Relaxed structures from a DFT study of the Si vacancy at the Si core of the basal 30° Shockley partial in SiC (P63mc)

They can include metastable forms and reference structures, such as a clean host or a free molecule. Learned potentials proposed many of the starting structures, and made any amorphous part.

The defect in the perfect supercell (C448Si447, charge +2), relaxed in r2SCAN:
895
Lattice="18.6574 -20.1532 -1.5388 18.6574 20.1532 1.5388 0 0 12.3107" pbc="T T T"
Si 3.559 -2.486 -0.061
Si 17.774 -17.653 -0.014
C 17.774 -15.761 -0.007
Si 15.994 -15.122 -0.004
Si 21.324 -15.121 -0.007
C 15.994 -13.236 -0.003
C 21.322 -13.235 -0.004
Si 14.216 -12.599 -0.002
Si 19.546 -12.601 -0.004
Si 24.877 -12.597 -0.002
C 14.215 -10.706 -0.002
C 19.545 -10.708 -0.002
C 24.876 -10.703 0
Si 10.661 -10.078 -0.001
Si 15.992 -10.08 -0.002
Si 21.322 -10.08 -0.002
Si 26.653 -10.078 0.002
C 10.658 -8.188 -0.001
C 15.991 -8.192 -0.002
C 21.322 -8.192 0
C 26.654 -8.189 0.004
Si 7.104 -7.555 0
Si 12.437 -7.559 -0.001
Si 17.768 -7.56 -0.001
Si 23.098 -7.559 0.001
Si 28.429 -7.559 0.006
C 7.093 -5.657 -0.001
C 12.433 -5.664 -0.002
C 17.767 -5.665 0
C 23.1 -5.664 0.003
C 28.432 -5.663 0.008
Si 5.321 -5.036 -0.006
Si 10.658 -5.039 -0.002
Si 15.99 -5.041 -0.001
Si 21.322 -5.04 0.001
Si 26.652 -5.04 0.006
Si 31.985 -5.042 0.015
C 10.654 -3.15 -0.003
C 15.989 -3.152 -0.001
C 21.323 -3.151 0.001
C 26.657 -3.151 0.005
C 32.006 -3.152 0.019
C 5.308 -3.147 -0.001
Si 8.881 -2.517 -0.005
Si 14.213 -2.52 -0.002
Si 19.545 -2.52 0
Si 24.877 -2.52 0.003
Si 30.213 -2.518 0.011
C 3.571 -0.617 -0.031
C 8.883 -0.624 -0.007
C 14.214 -0.625 -0.002
C 19.546 -0.625 0.001
C 24.879 -0.625 0.003
C 30.214 -0.626 0.006
C 35.542 -0.613 -0.001
Si 15.992 -0.002 -0.001
Si 21.323 -0.001 0.001
Si 26.654 0 0.003
Si 31.984 0.001 0.003
C 0.949 -0.868 1.432
C 18.679 -18.34 1.497
Si 20.44 -17.652 1.523
C 20.434 -15.76 1.529
C 15.106 -15.749 1.534
Si 18.661 -15.125 1.529
C 13.328 -13.231 1.537
C 18.658 -13.239 1.534
C 23.987 -13.232 1.535
Si 16.882 -12.602 1.535
Si 22.211 -12.599 1.535
C 11.549 -10.702 1.538
C 16.881 -10.708 1.537
C 22.211 -10.706 1.537
Si 13.327 -10.08 1.537
Si 18.657 -10.081 1.536
Si 23.987 -10.079 1.538
C 7.99 -8.184 1.538
C 13.325 -8.191 1.537
C 18.657 -8.193 1.538
C 23.988 -8.191 1.54
C 29.32 -8.188 1.545
Si 9.771 -7.557 1.537
Si 15.103 -7.56 1.537
Si 20.433 -7.56 1.539
Si 25.764 -7.559 1.542
C 9.763 -5.661 1.536
C 15.1 -5.665 1.538
C 20.433 -5.665 1.54
C 25.766 -5.664 1.544
Si 7.989 -5.036 1.535
Si 13.324 -5.04 1.537
Si 18.656 -5.041 1.539
Si 23.987 -5.04 1.542
Si 29.317 -5.041 1.547
C 13.322 -3.151 1.536
C 18.656 -3.152 1.539
C 23.99 -3.151 1.542
C 29.326 -3.152 1.547
C 7.98 -3.147 1.533
Si 6.209 -2.511 1.53
Si 11.547 -2.519 1.535
Si 16.88 -2.521 1.538
Si 22.211 -2.52 1.54
Si 27.542 -2.519 1.544
C 6.217 -0.621 1.528
C 11.548 -0.624 1.535
C 16.88 -0.625 1.538
C 22.212 -0.625 1.54
C 27.546 -0.625 1.542
C 32.883 -0.629 1.545
Si 2.698 -0.023 1.516
Si 8.002 0.003 1.532
Si 13.328 -0.001 1.536
Si 18.658 -0.001 1.539
Si 23.988 -0.001 1.541
Si 29.319 0 1.543
Si 34.649 -0.003 1.532
C 2.658 1.857 1.522
C 7.996 1.889 1.533
C 13.327 1.888 1.538
C 18.658 1.889 1.54
C 23.989 1.889 1.541
C 29.321 1.887 1.541
C 34.656 1.875 1.54
Si 4.447 2.512 1.528
Si 9.777 2.521 1.536
Si 15.105 2.519 1.539
Si 20.434 2.519 1.54
Si 25.764 2.52 1.541
Si 31.094 2.519 1.539
C 4.439 4.403 1.532
C 9.773 4.414 1.538
C 15.104 4.415 1.541
C 20.434 4.416 1.541
C 25.765 4.415 1.54
C 31.097 4.411 1.538
Si 7.998 5.039 1.536
Si 13.328 5.038 1.54
Si 18.658 5.037 1.542
Si 23.988 5.038 1.54
Si 29.318 5.038 1.539
C 7.996 6.926 1.538
C 13.328 6.929 1.542
C 18.657 6.93 1.543
C 23.987 6.93 1.541
C 29.319 6.926 1.538
Si 11.55 7.557 1.541
Si 16.881 7.557 1.544
Si 22.211 7.558 1.542
Si 27.541 7.558 1.539
C 11.552 9.454 1.543
C 16.881 9.458 1.547
C 22.208 9.459 1.544
C 27.54 9.454 1.539
Si 13.327 10.075 1.545
Si 18.656 10.075 1.548
Si 23.986 10.081 1.543
C 13.33 11.967 1.549
C 23.979 11.978 1.544
Si 15.102 12.596 1.55
Si 20.436 12.592 1.539
C 20.441 14.49 1.527
C 31.099 -5.663 1.551
Si 32.878 -2.514 1.557
C 18.659 11.978 1.555
C 15.112 14.495 1.558
Si 18.709 15.153 1.579
Si 16.941 17.672 1.587
C 18.82 17.109 1.705
C 19.777 17.786 2.68
C 5.269 -3.139 3.046
Si 3.49 -2.48 3.041
Si 21.27 15.154 3.05
C 21.098 17.11 3.016
Si 17.779 -17.666 3.055
C 17.777 -15.769 3.061
Si 15.996 -15.126 3.07
Si 21.323 -15.121 3.07
C 15.996 -13.238 3.074
C 21.322 -13.236 3.072
Si 14.217 -12.6 3.076
Si 19.546 -12.601 3.072
Si 24.877 -12.597 3.075
C 14.216 -10.706 3.076
C 19.545 -10.708 3.075
C 24.876 -10.704 3.077
Si 10.661 -10.078 3.076
Si 15.992 -10.081 3.075
Si 21.322 -10.08 3.075
Si 26.653 -10.078 3.079
C 10.658 -8.188 3.075
C 15.991 -8.193 3.076
C 21.322 -8.192 3.077
C 26.654 -8.189 3.081
Si 7.102 -7.552 3.074
Si 12.437 -7.559 3.075
Si 17.768 -7.56 3.076
Si 23.099 -7.559 3.079
Si 28.429 -7.559 3.084
C 7.087 -5.653 3.07
C 12.432 -5.663 3.075
C 17.767 -5.665 3.077
C 23.1 -5.664 3.08
C 28.433 -5.663 3.086
Si 5.311 -5.028 3.07
Si 10.657 -5.039 3.074
Si 15.99 -5.041 3.076
Si 21.322 -5.04 3.079
Si 26.652 -5.04 3.083
Si 31.979 -5.044 3.09
C 15.99 -3.152 3.076
C 21.323 -3.151 3.079
C 26.657 -3.151 3.083
C 31.996 -3.154 3.089
C 10.653 -3.15 3.073
Si 8.879 -2.517 3.07
Si 14.214 -2.52 3.075
Si 19.545 -2.52 3.078
Si 24.877 -2.52 3.081
Si 30.206 -2.519 3.085
C 35.562 -0.668 3.072
C 3.554 -0.613 3.067
C 8.882 -0.624 3.07
C 14.214 -0.625 3.075
C 19.546 -0.625 3.078
C 24.879 -0.625 3.08
C 30.213 -0.627 3.082
Si 5.342 0.007 3.068
Si 10.663 0 3.073
Si 15.993 -0.002 3.077
Si 21.323 -0.001 3.079
Si 26.654 -0.001 3.081
Si 31.983 0.001 3.082
C 5.33 1.887 3.069
C 10.661 1.888 3.075
C 15.992 1.888 3.078
C 21.323 1.889 3.079
C 26.655 1.888 3.08
C 31.988 1.884 3.078
Si 7.112 2.522 3.071
Si 12.44 2.519 3.076
Si 17.77 2.518 3.079
Si 23.1 2.519 3.08
Si 28.429 2.52 3.079
Si 33.76 2.515 3.074
C 7.107 4.413 3.074
C 12.439 4.415 3.078
C 17.769 4.416 3.08
C 23.1 4.416 3.079
C 28.431 4.414 3.078
Si 5.331 5.035 3.072
Si 10.663 5.038 3.077
Si 15.993 5.037 3.08
Si 21.323 5.037 3.08
Si 26.652 5.038 3.079
Si 31.984 5.036 3.076
C 10.662 6.927 3.079
C 15.993 6.929 3.082
C 21.322 6.93 3.081
C 26.653 6.928 3.078
Si 8.885 7.557 3.077
Si 14.216 7.557 3.081
Si 19.546 7.556 3.082
Si 24.876 7.559 3.079
Si 30.207 7.556 3.077
C 8.885 9.452 3.079
C 14.218 9.457 3.084
C 19.544 9.458 3.085
C 24.874 9.458 3.079
Si 10.661 10.075 3.081
Si 15.993 10.075 3.085
Si 21.321 10.076 3.083
Si 26.653 10.078 3.078
C 15.998 11.977 3.09
C 21.313 11.978 3.083
Si 12.436 12.593 3.087
Si 17.773 12.594 3.092
Si 23.085 12.613 3.078
C 17.782 14.537 3.104
C 23.056 14.534 3.073
Si 15.986 15.107 3.094
C 16.044 16.993 3.105
C 18.663 -18.284 4.599
Si 20.437 -17.637 4.606
C 15.108 -15.748 4.61
C 20.436 -15.749 4.609
Si 18.66 -15.125 4.605
C 13.328 -13.231 4.614
C 18.657 -13.238 4.609
C 23.988 -13.23 4.613
Si 16.881 -12.601 4.613
Si 22.211 -12.598 4.612
C 11.549 -10.702 4.615
C 16.88 -10.707 4.614
C 22.211 -10.705 4.614
Si 13.327 -10.079 4.614
Si 18.657 -10.081 4.614
Si 23.987 -10.079 4.616
C 7.99 -8.184 4.612
C 13.325 -8.191 4.614
C 18.657 -8.193 4.615
C 23.988 -8.191 4.618
C 29.319 -8.189 4.623
Si 9.77 -7.557 4.613
Si 15.103 -7.56 4.615
Si 20.433 -7.56 4.616
Si 25.764 -7.559 4.62
C 9.762 -5.661 4.611
C 15.1 -5.665 4.615
C 20.433 -5.665 4.617
C 25.767 -5.664 4.622
C 31.098 -5.663 4.629
Si 7.987 -5.037 4.609
Si 13.324 -5.04 4.614
Si 18.656 -5.041 4.616
Si 23.987 -5.04 4.62
Si 29.316 -5.041 4.625
C 13.322 -3.151 4.613
C 18.657 -3.152 4.617
C 23.99 -3.151 4.62
C 29.325 -3.151 4.624
C 7.972 -3.148 4.601
Si 6.196 -2.513 4.596
Si 11.547 -2.519 4.611
Si 16.88 -2.521 4.616
Si 22.211 -2.52 4.618
Si 27.542 -2.519 4.622
Si 32.857 -2.519 4.632
C 0.883 -0.672 4.587
C 6.215 -0.624 4.605
C 11.548 -0.625 4.612
C 16.88 -0.625 4.616
C 22.213 -0.625 4.618
C 27.546 -0.625 4.62
C 32.882 -0.632 4.618
Si 2.672 -0.003 4.604
Si 7.999 0.001 4.609
Si 13.328 -0.001 4.614
Si 18.658 -0.002 4.617
Si 23.988 -0.001 4.619
Si 29.318 0 4.62
Si 34.652 -0.009 4.627
C 2.661 1.875 4.606
C 7.995 1.887 4.61
C 13.327 1.888 4.615
C 18.658 1.889 4.618
C 23.989 1.889 4.619
C 29.321 1.887 4.618
C 34.658 1.869 4.606
Si 4.445 2.517 4.609
Si 9.775 2.52 4.613
Si 15.105 2.519 4.617
Si 20.434 2.519 4.618
Si 25.765 2.519 4.619
Si 31.094 2.519 4.617
C 4.441 4.407 4.611
C 9.773 4.414 4.615
C 15.104 4.415 4.618
C 20.434 4.416 4.619
C 25.765 4.415 4.618
C 31.097 4.411 4.615
Si 7.998 5.038 4.614
Si 13.328 5.037 4.617
Si 18.658 5.037 4.619
Si 23.988 5.038 4.618
Si 29.318 5.038 4.616
C 7.996 6.926 4.615
C 13.327 6.928 4.619
C 18.657 6.93 4.621
C 23.987 6.93 4.618
C 29.319 6.926 4.616
Si 11.55 7.557 4.618
Si 16.88 7.555 4.621
Si 22.211 7.558 4.619
Si 27.542 7.558 4.617
C 11.55 9.453 4.62
C 16.88 9.456 4.625
C 22.209 9.459 4.62
C 27.54 9.454 4.616
Si 13.325 10.073 4.623
Si 18.655 10.069 4.625
Si 23.986 10.081 4.615
C 13.327 11.965 4.626
C 18.653 11.974 4.63
C 23.978 11.978 4.612
Si 15.098 12.591 4.629
Si 20.427 12.593 4.619
C 15.107 14.491 4.633
C 20.413 14.534 4.615
Si 18.68 20.067 4.575
Si 18.632 15.049 4.673
Si 16.83 17.618 4.672
Si 17.769 -17.636 6.143
C 17.772 -15.748 6.145
Si 15.993 -15.118 6.149
Si 21.325 -15.115 6.148
Si 19.545 -12.601 6.15
C 7.099 -5.66 6.149
Si 5.328 -5.041 6.15
C 5.311 -3.15 6.136
C 10.651 -3.151 6.147
Si 3.543 -2.513 6.142
Si 8.876 -2.518 6.143
C 3.548 -0.628 6.139
C 8.881 -0.625 6.147
Si 5.334 0.003 6.144
C 5.33 1.886 6.146
Si 7.111 2.521 6.149
C 23.088 14.496 6.15
C 21.279 16.993 6.117
C 15.993 -13.233 6.152
C 21.322 -13.231 6.15
Si 14.215 -12.598 6.153
Si 24.877 -12.596 6.153
C 14.214 -10.705 6.154
C 19.545 -10.708 6.152
C 24.876 -10.703 6.155
Si 10.661 -10.078 6.154
Si 15.992 -10.08 6.153
Si 21.322 -10.08 6.153
Si 26.653 -10.078 6.157
C 10.657 -8.188 6.152
C 15.991 -8.192 6.154
C 21.322 -8.192 6.155
C 26.654 -8.189 6.159
Si 7.106 -7.557 6.153
Si 12.437 -7.559 6.153
Si 17.768 -7.56 6.154
Si 23.099 -7.559 6.157
Si 28.429 -7.559 6.162
C 12.432 -5.664 6.152
C 17.767 -5.665 6.155
C 23.1 -5.664 6.158
C 28.434 -5.663 6.165
Si 10.657 -5.039 6.15
Si 15.99 -5.041 6.154
Si 21.322 -5.04 6.157
Si 26.653 -5.04 6.162
Si 31.977 -5.043 6.172
C 15.989 -3.152 6.154
C 21.323 -3.151 6.157
C 26.659 -3.151 6.161
C 31.989 -3.153 6.172
Si 14.213 -2.52 6.153
Si 19.545 -2.52 6.156
Si 24.878 -2.52 6.159
Si 30.205 -2.519 6.165
C 14.214 -0.625 6.153
C 19.546 -0.625 6.156
C 24.879 -0.625 6.158
C 30.212 -0.626 6.159
C 35.537 -0.636 6.16
Si 10.663 -0.001 6.15
Si 15.993 -0.002 6.155
Si 21.323 -0.001 6.157
Si 26.654 -0.001 6.159
Si 31.984 0 6.161
C 10.661 1.888 6.152
C 15.992 1.888 6.156
C 21.323 1.889 6.157
C 26.655 1.888 6.157
C 31.989 1.884 6.154
Si 12.44 2.519 6.154
Si 17.77 2.518 6.157
Si 23.1 2.519 6.157
Si 28.43 2.519 6.157
Si 33.763 2.515 6.151
C 7.107 4.413 6.152
C 12.438 4.414 6.156
C 17.769 4.416 6.158
C 23.1 4.416 6.157
C 28.431 4.413 6.156
Si 5.332 5.038 6.15
Si 10.662 5.038 6.154
Si 15.992 5.036 6.158
Si 21.323 5.037 6.157
Si 26.653 5.038 6.156
Si 31.985 5.035 6.152
C 10.662 6.927 6.156
C 15.992 6.928 6.16
C 21.322 6.93 6.158
C 26.653 6.928 6.155
Si 8.885 7.557 6.155
Si 14.214 7.555 6.159
Si 19.546 7.556 6.16
Si 24.876 7.559 6.156
Si 30.207 7.556 6.154
C 8.885 9.452 6.157
C 14.214 9.453 6.162
C 19.544 9.457 6.163
C 24.873 9.458 6.154
Si 10.66 10.074 6.159
Si 15.988 10.07 6.165
Si 21.32 10.076 6.158
Si 26.652 10.077 6.154
C 15.988 11.966 6.169
C 21.316 11.978 6.156
Si 12.435 12.592 6.166
Si 17.761 12.575 6.175
Si 23.099 12.597 6.155
C 17.754 14.491 6.193
Si 15.969 15.096 6.184
Si 21.322 15.107 6.161
C 15.99 16.984 6.193
Si 19.523 17.61 6.213
Si 18.655 -20.145 7.671
C 18.662 -18.268 7.68
Si 20.438 -17.629 7.68
C 15.107 -15.743 7.69
C 20.436 -15.742 7.686
Si 18.659 -15.119 7.687
C 13.327 -13.23 7.692
C 18.657 -13.235 7.69
C 23.988 -13.228 7.691
Si 16.88 -12.599 7.691
Si 22.211 -12.597 7.69
C 11.548 -10.702 7.693
C 16.88 -10.706 7.692
C 22.211 -10.705 7.692
Si 13.326 -10.079 7.692
Si 18.657 -10.081 7.692
Si 23.987 -10.078 7.694
C 7.992 -8.187 7.692
C 13.324 -8.19 7.692
C 18.657 -8.193 7.693
C 23.988 -8.19 7.696
C 29.32 -8.188 7.701
Si 9.772 -7.558 7.692
Si 15.102 -7.559 7.692
Si 20.433 -7.56 7.694
Si 25.764 -7.558 7.698
C 9.767 -5.663 7.69
C 15.1 -5.665 7.692
C 20.433 -5.665 7.695
C 25.767 -5.663 7.7
C 31.1 -5.662 7.712
Si 7.995 -5.04 7.688
Si 13.323 -5.04 7.691
Si 18.656 -5.041 7.694
Si 23.987 -5.04 7.697
Si 29.318 -5.04 7.706
C 7.987 -3.15 7.683
C 13.321 -3.151 7.691
C 18.656 -3.152 7.694
C 23.991 -3.151 7.697
C 29.328 -3.151 7.706
Si 6.218 -2.517 7.678
Si 11.545 -2.52 7.689
Si 16.879 -2.521 7.693
Si 22.211 -2.52 7.696
Si 27.544 -2.519 7.702
Si 32.87 -2.518 7.713
C 0.89 -0.63 7.676
C 6.217 -0.625 7.681
C 11.548 -0.625 7.689
C 16.88 -0.625 7.694
C 22.213 -0.625 7.696
C 27.546 -0.625 7.698
C 32.875 -0.627 7.699
Si 2.668 0.005 7.68
Si 7.999 0.001 7.685
Si 13.327 -0.001 7.691
Si 18.658 -0.002 7.695
Si 23.989 -0.001 7.697
Si 29.319 0 7.699
Si 34.644 0.001 7.699
C 2.667 1.885 7.682
C 7.996 1.888 7.688
C 13.326 1.888 7.693
C 18.658 1.889 7.696
C 23.989 1.889 7.696
C 29.322 1.887 7.696
C 34.653 1.882 7.69
Si 4.447 2.522 7.685
Si 9.776 2.52 7.69
Si 15.104 2.518 7.694
Si 20.435 2.519 7.696
Si 25.765 2.519 7.696
Si 31.096 2.519 7.694
C 4.443 4.412 7.688
C 9.773 4.414 7.693
C 15.104 4.415 7.696
C 20.435 4.416 7.696
C 25.765 4.415 7.695
C 31.099 4.411 7.692
Si 7.998 5.039 7.691
Si 13.327 5.037 7.695
Si 18.658 5.037 7.697
Si 23.988 5.038 7.695
Si 29.319 5.038 7.694
C 7.996 6.926 7.693
C 13.327 6.927 7.697
C 18.657 6.93 7.699
C 23.988 6.93 7.695
C 29.319 6.926 7.693
Si 11.549 7.556 7.696
Si 16.88 7.555 7.699
Si 22.211 7.558 7.696
Si 27.541 7.558 7.694
C 11.549 9.452 7.698
C 16.879 9.454 7.703
C 22.208 9.458 7.696
C 27.54 9.454 7.693
Si 13.324 10.072 7.702
Si 18.655 10.07 7.704
Si 23.987 10.076 7.694
C 13.325 11.964 7.705
C 18.655 11.968 7.709
C 23.983 11.968 7.692
Si 15.097 12.588 7.712
Si 20.433 12.591 7.702
C 15.1 14.486 7.72
C 20.428 14.491 7.695
Si 18.654 15.096 7.731
C 18.637 16.985 7.721
Si 16.866 17.631 7.731
Si 18.647 20.144 7.685
Si 17.772 -17.643 9.223
C 17.774 -15.753 9.229
Si 15.994 -15.12 9.23
Si 21.326 -15.116 9.226
C 15.993 -13.234 9.23
C 21.322 -13.232 9.229
Si 14.215 -12.598 9.231
Si 19.546 -12.6 9.229
Si 24.877 -12.596 9.231
C 14.215 -10.705 9.231
C 19.545 -10.707 9.231
C 24.876 -10.703 9.233
Si 10.661 -10.078 9.232
Si 15.992 -10.08 9.231
Si 21.322 -10.08 9.231
Si 26.653 -10.078 9.235
C 10.657 -8.188 9.232
C 15.991 -8.192 9.231
C 21.322 -8.192 9.233
C 26.654 -8.189 9.237
Si 7.108 -7.558 9.231
Si 12.437 -7.559 9.231
Si 17.768 -7.56 9.232
Si 23.099 -7.559 9.234
Si 28.429 -7.558 9.24
C 7.104 -5.662 9.228
C 12.433 -5.664 9.231
C 17.767 -5.665 9.232
C 23.1 -5.664 9.236
C 28.433 -5.663 9.243
Si 5.335 -5.041 9.225
Si 10.658 -5.04 9.23
Si 15.99 -5.041 9.232
Si 21.322 -5.04 9.234
Si 26.653 -5.04 9.239
C 5.33 -3.15 9.219
C 10.653 -3.151 9.229
C 15.989 -3.152 9.232
C 21.323 -3.151 9.234
C 26.658 -3.151 9.239
Si 3.569 -2.515 9.205
Si 8.88 -2.518 9.225
Si 14.213 -2.52 9.23
Si 19.545 -2.52 9.233
Si 24.877 -2.52 9.237
Si 30.214 -2.519 9.247
C 3.557 -0.624 9.215
C 8.883 -0.625 9.224
C 14.214 -0.625 9.231
C 19.546 -0.625 9.234
C 24.879 -0.625 9.236
C 30.212 -0.626 9.239
C 35.542 -0.624 9.234
Si 5.338 0.005 9.219
Si 10.664 0 9.227
Si 15.992 -0.002 9.232
Si 21.323 -0.001 9.234
Si 26.654 -0.001 9.236
Si 31.982 0.001 9.238
C 5.333 1.888 9.223
C 10.661 1.888 9.229
C 15.992 1.888 9.233
C 21.323 1.889 9.235
C 26.656 1.888 9.235
C 31.988 1.885 9.234
Si 7.113 2.522 9.226
Si 12.44 2.519 9.232
Si 17.769 2.518 9.234
Si 23.1 2.519 9.235
Si 28.43 2.519 9.235
Si 33.761 2.521 9.229
C 7.109 4.414 9.229
C 12.438 4.414 9.234
C 17.769 4.416 9.236
C 23.1 4.416 9.235
C 28.432 4.413 9.233
Si 5.334 5.04 9.227
Si 10.663 5.038 9.232
Si 15.992 5.037 9.236
Si 21.323 5.038 9.235
Si 26.653 5.038 9.234
Si 31.984 5.037 9.231
C 10.662 6.927 9.234
C 15.992 6.928 9.238
C 21.322 6.93 9.236
C 26.653 6.928 9.233
Si 8.885 7.558 9.233
Si 14.215 7.556 9.237
Si 19.545 7.557 9.239
Si 24.877 7.558 9.234
Si 30.207 7.557 9.232
C 8.885 9.452 9.235
C 14.215 9.453 9.24
C 19.544 9.458 9.242
C 24.874 9.455 9.233
Si 10.661 10.075 9.237
Si 15.989 10.072 9.243
Si 21.322 10.073 9.238
Si 26.653 10.076 9.232
C 15.991 11.966 9.248
C 21.32 11.967 9.236
Si 12.436 12.594 9.245
Si 23.1 12.593 9.233
C 23.096 14.492 9.228
Si 21.326 15.109 9.231
C 21.318 17 9.217
Si 19.555 17.639 9.246
Si 31.987 -5.039 9.252
C 32.002 -3.15 9.258
Si 17.764 12.59 9.252
C 17.767 14.489 9.262
Si 15.988 15.11 9.258
C 15.993 17 9.263
C 0.901 -0.618 10.739
Si 2.678 0.019 10.747
C 18.672 -18.296 10.768
Si 20.441 -17.639 10.758
C 20.436 -15.751 10.764
C 15.106 -15.747 10.77
Si 18.66 -15.122 10.766
C 13.328 -13.231 10.77
C 18.658 -13.236 10.768
C 23.988 -13.23 10.77
Si 16.881 -12.6 10.769
Si 22.211 -12.598 10.769
C 11.549 -10.702 10.771
C 16.88 -10.707 10.77
C 22.211 -10.705 10.77
Si 13.327 -10.079 10.77
Si 18.657 -10.08 10.77
Si 23.987 -10.079 10.772
C 7.991 -8.186 10.772
C 13.324 -8.191 10.77
C 18.657 -8.193 10.771
C 23.988 -8.191 10.773
C 29.32 -8.188 10.779
Si 9.771 -7.558 10.771
Si 15.102 -7.56 10.77
Si 20.433 -7.56 10.772
Si 25.764 -7.559 10.775
C 9.765 -5.662 10.77
C 15.1 -5.665 10.771
C 20.433 -5.665 10.773
C 25.766 -5.664 10.777
C 31.101 -5.662 10.787
Si 7.992 -5.04 10.769
Si 13.324 -5.04 10.77
Si 18.656 -5.041 10.772
Si 23.987 -5.04 10.775
Si 29.319 -5.04 10.782
C 7.985 -3.15 10.768
C 13.322 -3.151 10.769
C 18.656 -3.152 10.772
C 23.99 -3.151 10.775
C 29.328 -3.151 10.784
Si 6.217 -2.513 10.757
Si 11.547 -2.519 10.768
Si 16.879 -2.52 10.771
Si 22.211 -2.52 10.774
Si 27.544 -2.519 10.779
Si 32.894 -2.515 10.797
C 6.222 -0.623 10.757
C 11.548 -0.625 10.767
C 16.88 -0.625 10.771
C 22.213 -0.625 10.773
C 27.546 -0.625 10.776
C 32.88 -0.625 10.778
Si 8.004 0.002 10.762
Si 13.328 -0.001 10.769
Si 18.658 -0.001 10.772
Si 23.988 -0.001 10.774
Si 29.319 0 10.776
Si 34.645 0.006 10.767
C 2.671 1.892 10.757
C 7.997 1.889 10.765
C 13.326 1.888 10.771
C 18.658 1.889 10.773
C 23.989 1.889 10.774
C 29.322 1.887 10.774
C 34.654 1.885 10.769
Si 4.451 2.526 10.76
Si 9.777 2.521 10.768
Si 15.105 2.519 10.772
Si 20.435 2.519 10.774
Si 25.765 2.519 10.774
Si 31.095 2.52 10.772
C 4.444 4.413 10.765
C 9.774 4.414 10.771
C 15.104 4.415 10.774
C 20.435 4.416 10.774
C 25.766 4.415 10.773
C 31.098 4.412 10.771
Si 7.999 5.04 10.769
Si 13.328 5.037 10.773
Si 18.658 5.037 10.775
Si 23.988 5.038 10.774
Si 29.318 5.038 10.772
C 7.996 6.926 10.771
C 13.327 6.928 10.775
C 18.657 6.93 10.777
C 23.988 6.929 10.774
C 29.319 6.926 10.771
Si 11.55 7.557 10.774
Si 16.88 7.557 10.777
Si 22.212 7.557 10.775
Si 27.541 7.558 10.772
C 11.551 9.454 10.776
C 16.881 9.456 10.78
C 22.21 9.455 10.775
C 27.539 9.454 10.772
Si 13.326 10.075 10.779
Si 18.655 10.077 10.783
Si 23.988 10.075 10.773
C 13.33 11.967 10.783
C 18.656 11.976 10.79
C 23.985 11.967 10.771
Si 15.104 12.597 10.788
Si 20.435 12.593 10.775
C 15.114 14.497 10.8
C 20.435 14.493 10.771
Si 18.664 15.113 10.793
C 18.661 17.004 10.797
Si 16.885 17.641 10.795
Si 5.351 0.01 12.294
Si 10.664 0 12.306
C 5.335 1.889 12.299
C 10.661 1.888 12.308
C 15.992 1.888 12.311
C 21.323 1.889 12.312
C 26.655 1.888 12.313
C 31.988 1.884 12.312
Si 7.115 2.524 12.304
Si 12.44 2.519 12.31
Si 17.77 2.519 12.312
Si 23.1 2.519 12.313
Si 28.429 2.52 12.312
Si 33.761 2.517 12.308
C 7.109 4.414 12.307
C 12.439 4.415 12.312
C 17.769 4.416 12.313
C 23.1 4.416 12.312
C 28.431 4.414 12.311
Si 5.333 5.037 12.306
Si 10.663 5.038 12.31
Si 15.992 5.037 12.313
Si 21.323 5.038 12.313
Si 26.653 5.039 12.312
Si 31.984 5.036 12.31
C 10.662 6.927 12.312
C 15.993 6.929 12.315
C 21.322 6.931 12.314
C 26.653 6.928 12.311
Si 8.885 7.558 12.31
Si 14.216 7.558 12.314
Si 19.546 7.557 12.316
Si 24.876 7.559 12.313
Si 30.207 7.557 12.31
C 8.885 9.452 12.312
C 14.218 9.457 12.317
C 19.545 9.459 12.32
C 24.873 9.458 12.314
Si 10.661 10.075 12.315
Si 15.994 10.079 12.319
Si 21.323 10.074 12.314
Si 26.652 10.077 12.311
C 16 11.977 12.325
C 21.322 11.969 12.314
Si 12.437 12.595 12.321
Si 17.774 12.611 12.333
Si 23.101 12.595 12.309
C 23.099 14.494 12.304
Si 16.004 15.123 12.338
Si 21.333 15.109 12.296
C 21.333 17.004 12.285
Si 19.593 17.666 12.284
C 17.791 14.532 12.356
C 16.044 17.012 12.36
Si 18.657 20.13 13.812
